Relaxed structures: In0.4375Al0.5625As0.25P0.75/In0.0625Al0.5625Ga0.375As0.875P0.125 on GaAs(001)

Each layer is strained to the substrate's lattice, and an alloy is one quasirandom cell.

Bulk In0.0625Al0.5625Ga0.375As0.875P0.125, strained in its (001) plane (9 Al, 14 As, 6 Ga, 1 In and 2 P atoms), relaxed in r2SCAN+rVV10:
32
Lattice="7.9917 0 0 0 7.9917 0 0 0 11.3405" pbc="T T T"
In 0 0.001 0.706
Al 3.996 3.997 0.689
Al 7.989 3.998 0.688
Al 3.998 7.989 0.705
As 1.995 3.998 2.125
As 5.993 3.995 2.129
As 2.094 0.004 2.21
As 5.902 0 2.21
Al 2.014 2.011 3.58
Ga 5.981 2.007 3.587
Ga 2.011 5.987 3.582
Ga 5.98 5.985 3.583
As 0.002 1.984 4.987
As 3.994 1.99 5.012
As 3.996 6.001 5.011
As 7.991 6.007 4.988
Al 3.995 3.996 6.374
Ga 7.99 3.996 6.38
Ga 7.988 7.991 6.447
Al 3.998 7.991 6.453
P 1.998 0.001 7.791
As 2.012 3.996 7.777
As 5.979 3.992 7.775
P 5.993 7.989 7.794
Al 2.012 6.028 9.148
Al 2.011 1.964 9.152
Al 5.981 1.961 9.156
Ga 5.982 6.023 9.151
As 0 2.084 10.521
As 0.003 5.913 10.522
As 3.995 1.984 10.607
As 3.995 6.006 10.605

A superlattice of the two layers (25 Al, 27 As, 9 Ga, 14 In and 21 P atoms), relaxed in r2SCAN:
96
Lattice="7.9917 0 0 0 7.9917 0 0 0 34.1973" pbc="T T T"
Al 4.037 7.96 0.703
In 7.962 7.966 0.725
In 0.013 4.038 0.79
In 3.987 4.036 0.83
As 2.116 7.892 2.193
P 5.882 7.89 2.162
P 6.006 4.087 2.315
P 1.99 4.095 2.36
Al 5.964 6.029 3.627
In 2.035 1.99 3.74
In 5.961 1.952 3.653
Al 2.032 5.999 3.728
P 7.954 6.114 4.937
P 4.045 5.997 5.062
P 7.963 1.899 5.163
P 4.032 2.002 5.275
Al 7.922 7.938 6.445
Al 4.073 4.046 6.474
In 7.925 4.067 6.462
Al 4.066 7.948 6.467
As 1.989 7.866 7.753
As 2.105 4.111 7.883
P 6.001 7.97 7.861
P 5.89 4.015 7.977
Al 6 1.97 9.223
In 1.99 1.95 9.297
Al 2.024 6.038 9.331
Al 5.969 6.024 9.251
P 7.97 5.995 10.525
P 4.02 6.124 10.629
P 7.864 2.003 10.66
As 4.123 1.878 10.775
In 7.955 4.05 12.137
In 4.014 4.088 12.129
In 7.917 7.944 12.127
Al 4.061 7.895 12.188
P 2.001 4.1 13.627
As 2.075 7.877 13.598
P 5.973 4.11 13.685
P 5.901 7.855 13.66
In 5.948 1.991 15.046
In 2.03 2.033 15.061
Al 2.013 5.94 15.081
Al 5.965 5.975 15.093
P 7.988 5.893 16.359
P 7.981 2.089 16.515
P 3.987 5.973 16.466
P 3.994 1.998 16.643
Al 7.983 4.028 17.834
In 0.005 7.946 17.846
Al 3.987 7.946 17.842
Al 3.995 4.025 17.875
As 1.983 4.015 19.276
As 5.999 4.019 19.283
As 2.094 7.976 19.348
As 5.898 7.97 19.336
Al 2.011 2.009 20.695
Ga 5.983 2.003 20.695
Ga 2.008 5.986 20.733
Ga 5.981 5.99 20.736
As 0.001 1.98 22.098
As 3.995 1.987 22.121
As 3.995 6.002 22.15
As 7.991 6.01 22.125
Al 3.996 3.989 23.488
Ga 7.99 3.991 23.492
Al 3.998 0.004 23.57
Ga 7.989 0.004 23.563
P 1.997 0.003 24.898
P 5.996 0 24.901
As 2.011 3.994 24.883
As 5.981 3.991 24.882
Al 2.009 1.963 26.247
Al 2.009 6.03 26.245
Al 5.986 1.962 26.251
Ga 5.987 6.025 26.25
As 0.003 2.087 27.612
As 0.006 5.915 27.627
As 3.997 1.98 27.679
As 3.995 6.013 27.689
In 0.002 0.012 29.141
Al 4.002 0.007 29.12
Al 0.003 3.993 29.121
Al 3.995 3.992 29.081
As 2.021 3.985 30.532
As 5.973 3.985 30.521
As 2.108 0.022 30.626
As 5.894 0.017 30.631
Al 2.037 2.018 32.013
Ga 5.954 2.027 32.013
Ga 2.04 5.984 31.959
Ga 5.962 5.971 31.957
As 0.004 5.979 33.283
As 0.002 2.027 33.353
As 4.003 6.045 33.404
As 3.994 1.952 33.48
